Relaxed crystal structures

ZrMnGe (P-62m), relaxed in PBE:
{"group": "P-62m", "cell": {"a": 6.753, "c": 3.812}, "sites": [["Zr", "3f", 0.4131, 0, 0], ["Mn", "3g", 0.7569, 0, 0.5], ["Ge", "1a", 0, 0, 0], ["Ge", "2d", "1/3", "2/3", 0.5]]}

Zr3Fe3BeGe2 (P-62m), relaxed in PBE:
{"group": "P-62m", "cell": {"a": 6.583, "c": 3.641}, "sites": [["Zr", "3f", 0.3916, 0, 0], ["Fe", "3g", 0.7744, 0, 0.5], ["Be", "1a", 0, 0, 0], ["Ge", "2d", "1/3", "2/3", 0.5]]}
